Relaxed structures from a DFT study of interstitial W at the 30° Shockley partial in Si (Fd-3m)

They can include metastable forms and reference structures, such as a clean host or a free molecule. Learned potentials proposed many of the starting structures, and made any amorphous part.

The defect in the dipole's cell (Si576W, charge +1, net moment 1 μB), relaxed in r2SCAN:
577
Lattice="20.5541 -18.8822 0.9265 19.5229 18.8822 -0.7957 0 0 15.3992" pbc="T T T"
Si 11.992 9.031 -0.311
Si 27.568 9.827 -0.265
Si 25.384 6.672 -0.175
Si 25.364 9.021 -0.182
Si 14.233 9.809 -0.198
Si 14.257 12.177 -0.172
Si 16.551 3.531 -0.086
Si 23.228 3.535 -0.082
Si 16.501 5.887 -0.15
Si 23.174 5.887 -0.129
Si 18.726 6.667 -0.123
Si 18.708 9.023 -0.136
Si 20.932 9.805 -0.133
Si 20.94 12.162 -0.102
Si 23.159 12.949 -0.129
Si 16.5 12.952 -0.11
Si 23.194 15.305 -0.062
Si 21.021 2.743 -0.049
Si 16.554 15.311 -0.031
Si 18.798 16.106 -0.01
Si 12.38 -0.412 0.14
Si 18.915 -0.397 0.08
Si 14.552 0.388 0.067
Si 21.121 0.389 0.056
Si 12.422 -2.779 0.265
Si 10.289 -6.034 0.436
Si 10.283 -3.726 0.437
Si 30.379 -3.478 0.403
Si 30.324 -5.867 0.513
Si 8.048 -6.724 0.557
Si 5.877 -2.774 0.673
Si 32.625 -2.711 0.846
Si 5.951 -0.393 0.851
Si 3.787 0.408 0.943
Si 39.55 -0.409 1.071
Si 37.359 0.397 1.124
Si 4.064 2.762 1.165
Si 6.333 3.527 1.244
Si 32.825 -0.368 1.282
Si 6.377 5.892 1.319
Si 33.116 3.608 1.433
Si 33.133 5.948 1.48
Si 8.627 6.642 1.518
Si 30.906 2.868 1.644
Si 28.704 6.723 1.607
Si 28.689 9.061 1.632
Si 10.874 9.841 1.589
Si 9.185 -0.625 1.718
Si 10.95 2.692 1.68
Si 13.137 5.878 1.682
Si 26.51 5.903 1.741
Si 15.358 9.029 1.74
Si 24.354 2.752 1.843
Si 13.174 3.515 1.762
Si 26.553 3.546 1.787
Si 19.844 5.881 1.81
Si 15.368 6.667 1.759
Si 22.061 6.663 1.799
Si 22.039 9.017 1.789
Si 17.59 9.809 1.786
Si 24.254 9.8 1.752
Si 24.254 12.149 1.777
Si 17.607 12.168 1.817
Si 19.836 12.953 1.832
Si 28.821 -0.36 1.869
Si 24.488 0.4 1.892
Si 17.68 2.744 1.861
Si 19.897 3.527 1.865
Si 19.886 15.31 1.905
Si 22.111 16.106 1.886
Si 15.597 -0.4 2.041
Si 22.281 -0.396 1.973
Si 11.246 0.366 2.037
Si 17.802 0.391 2.001
Si 17.965 -16.116 2.098
Si 20.19 -15.322 2.08
Si 26.816 -3.588 2.086
Si 20.173 -3.537 2.11
Si 15.724 -2.754 2.127
Si 22.391 -2.748 2.101
Si 20.238 -12.965 2.151
Si 15.823 -12.157 2.205
Si 22.468 -12.185 2.168
Si 15.822 -9.808 2.23
Si 22.481 -9.827 2.195
Si 24.713 -9.055 2.241
Si 18.039 -9.027 2.192
Si 18.015 -6.673 2.179
Si 24.699 -6.696 2.212
Si 13.571 -5.905 2.243
Si 20.234 -5.892 2.166
Si 13.526 -3.552 2.192
Si 29.077 -2.752 2.161
Si 11.39 -9.062 2.349
Si 26.932 -5.93 2.287
Si 9.169 -2.884 2.329
Si 30.888 0.606 2.262
Si 29.203 -9.858 2.4
Si 11.376 -6.725 2.372
Si 31.447 -6.654 2.485
Si 6.943 -5.956 2.502
Si 6.961 -3.618 2.548
Si 33.698 -5.904 2.672
Si 7.256 0.364 2.699
Si 33.736 -3.541 2.765
Si 36.007 -2.773 2.831
Si 2.715 -0.407 2.862
Si 0.525 0.398 2.915
Si 36.287 -0.417 3.044
Si 34.126 0.392 3.133
Si 7.478 2.704 3.152
Si 34.203 2.772 3.309
Si 32.037 6.726 3.426
Si 9.748 3.43 3.537
Si 29.831 3.74 3.542
Si 9.754 5.821 3.477
Si 29.796 6.046 3.544
Si 11.994 9.026 3.537
Si 11.989 6.645 3.58
Si 27.583 9.812 3.586
Si 14.318 2.735 3.728
Si 27.678 2.848 3.744
Si 16.495 5.883 3.7
Si 23.184 5.881 3.721
Si 18.721 6.665 3.727
Si 25.393 6.677 3.672
Si 18.707 9.023 3.712
Si 25.369 9.027 3.665
Si 14.232 9.812 3.653
Si 20.931 9.807 3.716
Si 14.254 12.182 3.681
Si 20.945 12.164 3.745
Si 16.495 12.954 3.745
Si 23.167 12.951 3.718
Si 27.7 0.501 3.757
Si 21.027 2.743 3.798
Si 16.544 3.526 3.766
Si 23.237 3.526 3.768
Si 16.548 15.314 3.826
Si 23.214 15.309 3.782
Si 18.788 16.107 3.844
Si 18.957 -0.395 3.916
Si 25.526 -0.384 3.863
Si 14.439 0.385 3.948
Si 21.162 0.391 3.893
Si 21.276 -16.116 3.998
Si 16.887 -15.311 4.046
Si 23.518 -15.324 4.023
Si 25.64 -2.794 3.985
Si 19.053 -2.748 4.024
Si 12.226 -0.429 4.047
Si 16.919 -12.955 4.112
Si 23.575 -12.965 4.096
Si 19.139 -12.172 4.086
Si 19.145 -9.816 4.115
Si 21.37 -9.039 4.118
Si 21.346 -6.682 4.102
Si 16.904 -5.891 4.105
Si 23.582 -5.927 4.133
Si 23.448 -3.573 4.084
Si 16.846 -3.539 4.051
Si 12.415 -2.775 4.123
W 27.881 -1.931 4.062
Si 25.818 -12.192 4.162
Si 12.513 -9.826 4.245
Si 25.842 -9.825 4.182
Si 14.717 -9.025 4.165
Si 14.694 -6.677 4.156
Si 28.089 -6.675 4.241
Si 28.084 -9.052 4.295
Si 10.245 -5.914 4.294
Si 10.224 -3.553 4.301
Si 30.312 -3.445 4.33
Si 8.046 -6.724 4.409
Si 30.308 -5.834 4.368
Si 5.917 -2.792 4.515
Si 6.131 -0.431 4.638
Si 32.601 -2.707 4.672
Si 3.923 0.39 4.747
Si 30.927 0.638 4.706
Si 32.978 -0.382 5.029
Si 39.491 -0.407 4.96
Si 37.299 0.399 5.025
Si 4.083 2.754 5.004
Si 6.347 3.517 5.078
Si 6.386 5.884 5.16
Si 33.146 3.621 5.258
Si 33.145 5.957 5.328
Si 30.946 2.881 5.382
Si 8.632 6.641 5.363
Si 10.875 9.838 5.432
Si 10.922 2.679 5.545
Si 13.128 5.867 5.535
Si 28.7 6.725 5.51
Si 28.689 9.062 5.507
Si 13.158 3.499 5.616
Si 26.499 5.912 5.598
Si 15.361 6.659 5.609
Si 22.062 6.663 5.644
Si 15.357 9.023 5.587
Si 22.038 9.016 5.635
Si 17.59 9.804 5.634
Si 24.253 9.798 5.601
Si 24.249 12.146 5.631
Si 17.685 2.745 5.707
Si 24.345 2.734 5.7
Si 19.9 3.528 5.712
Si 26.532 3.559 5.668
Si 19.846 5.882 5.656
Si 17.612 12.164 5.662
Si 19.841 12.951 5.678
Si 19.895 15.309 5.747
Si 22.122 16.107 5.726
Si 15.632 -0.401 5.845
Si 22.254 -0.397 5.846
Si 29.069 -0.394 5.781
Si 17.828 0.393 5.821
Si 24.462 0.376 5.817
Si 20.184 -15.317 5.937
Si 17.955 -16.114 5.957
Si 20.238 -12.959 6.005
Si 22.469 -12.172 6.021
Si 22.493 -9.811 6.048
Si 18.04 -9.025 6.045
Si 18.013 -6.673 6.033
Si 20.231 -5.893 6.022
Si 13.533 -3.556 6.04
Si 20.159 -3.539 5.966
Si 15.73 -2.754 5.968
Si 22.369 -2.746 5.997
Si 11.088 0.347 5.987
Si 15.831 -12.151 6.052
Si 15.825 -9.803 6.081
Si 24.73 -9.031 6.097
Si 24.734 -6.664 6.076
Si 13.576 -5.908 6.085
Si 26.979 -5.875 6.136
Si 27.021 -3.506 6.082
Si 29.203 -9.859 6.25
Si 11.39 -9.065 6.175
Si 11.379 -6.729 6.173
Si 31.446 -6.66 6.324
Si 9.142 -2.874 6.306
Si 29.252 -2.706 6.272
Si 6.936 -5.959 6.356
Si 6.942 -3.622 6.426
Si 33.689 -5.895 6.523
Si 33.722 -3.525 6.608
Si 35.989 -2.762 6.68
Si 2.777 -0.406 6.658
Si 0.584 0.398 6.724
Si 7.09 0.392 6.652
Si 36.149 -0.398 6.935
Si 9.14 -0.622 6.962
Si 33.941 0.429 7.048
Si 7.448 2.722 7.022
Si 34.163 2.789 7.172
Si 9.747 5.827 7.331
Si 32.033 6.72 7.275
Si 9.733 3.439 7.393
Si 29.855 3.55 7.385
Si 29.834 5.911 7.39
Si 11.985 6.646 7.43
Si 11.994 9.026 7.384
Si 27.567 9.827 7.436
Si 16.501 5.888 7.548
Si 25.381 6.676 7.528
Si 25.362 9.024 7.517
Si 14.233 9.809 7.499
Si 14.26 12.178 7.521
Si 27.837 0.419 7.64
Si 14.331 2.735 7.573
Si 21.018 2.741 7.65
Si 27.667 2.767 7.568
Si 16.55 3.532 7.612
Si 23.227 3.525 7.62
Si 23.175 5.88 7.569
Si 18.726 6.667 7.575
Si 18.708 9.024 7.562
Si 20.931 9.806 7.565
Si 20.939 12.163 7.596
Si 23.158 12.949 7.57
Si 16.501 12.953 7.587
Si 23.193 15.305 7.636
Si 25.633 -0.396 7.722
Si 16.557 15.312 7.662
Si 18.8 16.106 7.685
Si 21.289 -16.116 7.841
Si 12.379 -0.412 7.839
Si 18.916 -0.398 7.775
Si 14.551 0.388 7.765
Si 21.123 0.388 7.754
Si 16.866 -15.315 7.903
Si 23.53 -15.325 7.863
Si 23.582 -12.966 7.94
Si 19.134 -12.173 7.938
Si 16.835 -3.538 7.905
Si 23.543 -3.539 7.909
Si 19.041 -2.75 7.88
Si 25.771 -2.739 7.916
Si 16.911 -12.957 7.965
Si 25.825 -12.198 8.006
Si 19.148 -9.816 7.965
Si 25.848 -9.829 8.031
Si 14.709 -9.032 8.016
Si 21.372 -9.033 7.969
Si 14.682 -6.682 8.009
Si 21.358 -6.676 7.951
Si 16.893 -5.891 7.957
Si 23.585 -5.895 7.978
Si 12.42 -2.779 7.965
Si 12.495 -9.816 8.096
Si 28.087 -9.05 8.148
Si 28.093 -6.67 8.102
Si 10.288 -6.034 8.136
Si 10.282 -3.726 8.136
Si 30.333 -5.873 8.228
Si 8.048 -6.724 8.256
Si 30.395 -3.494 8.253
Si 5.877 -2.774 8.372
Si 32.639 -2.717 8.562
Si 5.951 -0.393 8.55
Si 3.786 0.408 8.642
Si 39.549 -0.408 8.768
Si 37.358 0.398 8.822
Si 4.064 2.762 8.864
Si 6.333 3.526 8.944
Si 32.824 -0.372 8.989
Si 6.378 5.891 9.019
Si 33.118 3.613 9.137
Si 33.136 5.951 9.182
Si 8.627 6.641 9.219
Si 28.701 6.721 9.31
Si 28.688 9.059 9.332
Si 10.881 9.825 9.289
Si 9.185 -0.625 9.417
Si 10.951 2.692 9.38
Si 30.911 2.876 9.354
Si 13.138 5.877 9.381
Si 26.506 5.9 9.438
Si 15.359 9.029 9.437
Si 24.351 2.745 9.545
Si 13.175 3.514 9.461
Si 26.548 3.546 9.492
Si 19.842 5.882 9.509
Si 15.368 6.667 9.458
Si 22.06 6.663 9.495
Si 22.038 9.017 9.486
Si 17.591 9.809 9.484
Si 24.252 9.803 9.451
Si 17.608 12.168 9.515
Si 24.253 12.151 9.477
Si 19.837 12.953 9.531
Si 28.83 -0.372 9.645
Si 24.473 0.391 9.625
Si 17.678 2.744 9.56
Si 19.895 3.528 9.564
Si 19.886 15.31 9.603
Si 22.111 16.106 9.585
Si 15.596 -0.4 9.738
Si 22.27 -0.401 9.671
Si 11.247 0.366 9.736
Si 17.801 0.392 9.697
Si 17.966 -16.115 9.799
Si 20.192 -15.32 9.78
Si 20.179 -3.537 9.806
Si 15.719 -2.753 9.826
Si 22.398 -2.753 9.809
Si 20.241 -12.963 9.851
Si 15.825 -12.155 9.906
Si 22.471 -12.181 9.868
Si 15.823 -9.807 9.93
Si 22.487 -9.821 9.896
Si 18.039 -9.026 9.892
Si 24.72 -9.044 9.942
Si 18.016 -6.673 9.878
Si 24.709 -6.682 9.919
Si 13.57 -5.905 9.943
Si 20.234 -5.891 9.866
Si 13.523 -3.553 9.891
Si 26.899 -3.532 9.893
Si 11.388 -9.063 10.05
Si 26.94 -5.894 9.992
Si 9.169 -2.884 10.029
Si 29.115 -2.698 10.023
Si 30.892 0.615 9.962
Si 29.204 -9.859 10.103
Si 11.375 -6.725 10.072
Si 31.463 -6.679 10.184
Si 6.942 -5.956 10.201
Si 6.96 -3.617 10.248
Si 33.708 -5.911 10.37
Si 7.255 0.363 10.398
Si 33.77 -3.548 10.464
Si 36.029 -2.774 10.53
Si 2.715 -0.407 10.56
Si 0.524 0.398 10.613
Si 36.292 -0.418 10.743
Si 34.128 0.387 10.835
Si 7.478 2.703 10.852
Si 34.202 2.767 11.012
Si 32.029 6.72 11.125
Si 9.748 3.428 11.236
Si 29.793 3.72 11.243
Si 9.755 5.818 11.177
Si 29.789 6.028 11.244
Si 11.999 9.019 11.239
Si 11.991 6.64 11.281
Si 27.582 9.812 11.285
Si 14.318 2.736 11.428
Si 27.655 2.773 11.417
Si 16.495 5.884 11.4
Si 23.181 5.886 11.417
Si 18.721 6.666 11.426
Si 25.391 6.679 11.368
Si 18.707 9.023 11.412
Si 25.368 9.028 11.364
Si 14.235 9.808 11.354
Si 20.931 9.807 11.415
Si 14.259 12.177 11.382
Si 20.945 12.164 11.444
Si 16.499 12.952 11.446
Si 23.167 12.951 11.419
Si 27.693 0.406 11.538
Si 21.024 2.744 11.496
Si 16.544 3.526 11.466
Si 23.231 3.533 11.464
Si 16.558 15.311 11.528
Si 23.213 15.308 11.482
Si 18.794 16.106 11.546
Si 18.951 -0.396 11.613
Si 25.523 -0.401 11.592
Si 14.44 0.386 11.648
Si 21.152 0.391 11.589
Si 21.276 -16.117 11.698
Si 16.886 -15.313 11.747
Si 23.518 -15.324 11.722
Si 16.844 -3.54 11.747
Si 19.049 -2.75 11.716
Si 12.227 -0.429 11.747
Si 16.919 -12.957 11.812
Si 23.576 -12.965 11.795
Si 19.138 -12.173 11.785
Si 19.145 -9.816 11.814
Si 21.369 -9.036 11.817
Si 21.348 -6.68 11.8
Si 16.902 -5.892 11.803
Si 23.573 -5.901 11.826
Si 23.52 -3.545 11.757
Si 12.415 -2.775 11.823
Si 25.739 -2.749 11.776
Si 25.818 -12.192 11.86
Si 12.509 -9.832 11.945
Si 25.844 -9.825 11.881
Si 14.714 -9.028 11.864
Si 14.692 -6.68 11.855
Si 28.092 -6.666 11.945
Si 28.084 -9.046 11.996
Si 10.245 -5.914 11.993
Si 10.224 -3.553 12.001
Si 30.347 -3.456 12
Si 8.046 -6.724 12.108
Si 30.329 -5.846 12.056
Si 5.916 -2.793 12.215
Si 6.13 -0.431 12.337
Si 32.632 -2.732 12.368
Si 3.922 0.39 12.446
Si 30.936 0.614 12.417
Si 32.986 -0.401 12.731
Si 39.493 -0.408 12.66
Si 37.301 0.397 12.726
Si 4.083 2.753 12.703
Si 6.346 3.516 12.777
Si 6.386 5.883 12.859
Si 33.135 3.616 12.956
Si 33.141 5.952 13.025
Si 30.935 2.866 13.071
Si 8.632 6.638 13.062
Si 10.876 9.833 13.132
Si 10.923 2.678 13.245
Si 13.129 5.866 13.238
Si 28.697 6.724 13.206
Si 28.689 9.061 13.206
Si 13.159 3.499 13.318
Si 26.535 3.558 13.332
Si 26.498 5.908 13.291
Si 15.362 6.659 13.311
Si 22.062 6.665 13.342
Si 15.358 9.022 13.29
Si 22.038 9.017 13.335
Si 17.591 9.803 13.335
Si 24.253 9.797 13.301
Si 24.25 12.146 13.332
Si 28.987 -0.355 13.389
Si 17.686 2.745 13.407
Si 24.34 2.753 13.396
Si 19.901 3.528 13.412
Si 19.846 5.883 13.357
Si 17.612 12.163 13.365
Si 19.842 12.95 13.379
Si 22.123 16.107 13.428
Si 15.632 -0.401 13.546
Si 22.235 -0.402 13.543
Si 17.828 0.393 13.521
Si 24.425 0.4 13.497
Si 19.895 15.308 13.451
Si 20.184 -15.319 13.637
Si 17.956 -16.116 13.657
Si 20.236 -12.962 13.704
Si 22.466 -12.177 13.72
Si 22.486 -9.818 13.745
Si 18.038 -9.027 13.743
Si 18.011 -6.675 13.731
Si 20.227 -5.894 13.717
Si 13.534 -3.556 13.74
Si 20.16 -3.54 13.654
Si 26.909 -3.518 13.731
Si 15.732 -2.754 13.667
Si 22.369 -2.755 13.651
Si 11.09 0.347 13.687
Si 15.827 -12.154 13.751
Si 15.822 -9.806 13.78
Si 24.72 -9.04 13.793
Si 24.712 -6.677 13.764
Si 13.577 -5.908 13.785
Si 26.945 -5.886 13.837
Si 29.141 -2.687 13.835
Si 29.204 -9.863 13.946
Si 11.389 -9.065 13.874
Si 11.379 -6.729 13.873
Si 31.45 -6.667 14.019
Si 9.142 -2.874 14.006
Si 6.936 -5.958 14.056
Si 6.942 -3.622 14.126
Si 33.693 -5.902 14.225
Si 33.736 -3.534 14.309
Si 35.997 -2.765 14.383
Si 2.777 -0.406 14.359
Si 0.584 0.397 14.425
Si 7.09 0.392 14.352
Si 36.155 -0.401 14.637
Si 9.141 -0.622 14.661
Si 33.948 0.424 14.741
Si 7.448 2.722 14.722
Si 34.161 2.785 14.866
Si 9.747 5.826 15.031
Si 32.031 6.719 14.972
Si 9.733 3.439 15.093
Si 29.85 3.546 15.074
Si 29.832 5.908 15.085
Si 11.984 6.649 15.132
Si 27.655 2.78 15.248
Si 27.809 0.436 15.298
Si 14.332 2.735 15.275
Si 25.612 -0.39 15.382
Si 21.29 -16.117 15.541
Si 16.864 -15.317 15.601
Si 23.53 -15.327 15.563
Si 23.581 -12.968 15.639
Si 19.132 -12.175 15.637
Si 21.35 -6.68 15.647
Si 16.839 -3.538 15.604
Si 23.501 -3.544 15.586
Si 19.047 -2.75 15.573
Si 25.707 -2.735 15.575
Si 16.909 -12.959 15.664
Si 25.824 -12.2 15.704
Si 19.144 -9.819 15.663
Si 25.844 -9.831 15.727
Si 14.708 -9.032 15.715
Si 21.368 -9.037 15.667
Si 14.682 -6.683 15.708
Si 16.894 -5.892 15.656
Si 23.575 -5.9 15.671
Si 12.494 -9.817 15.795
Si 28.085 -9.056 15.842
Si 28.086 -6.678 15.788
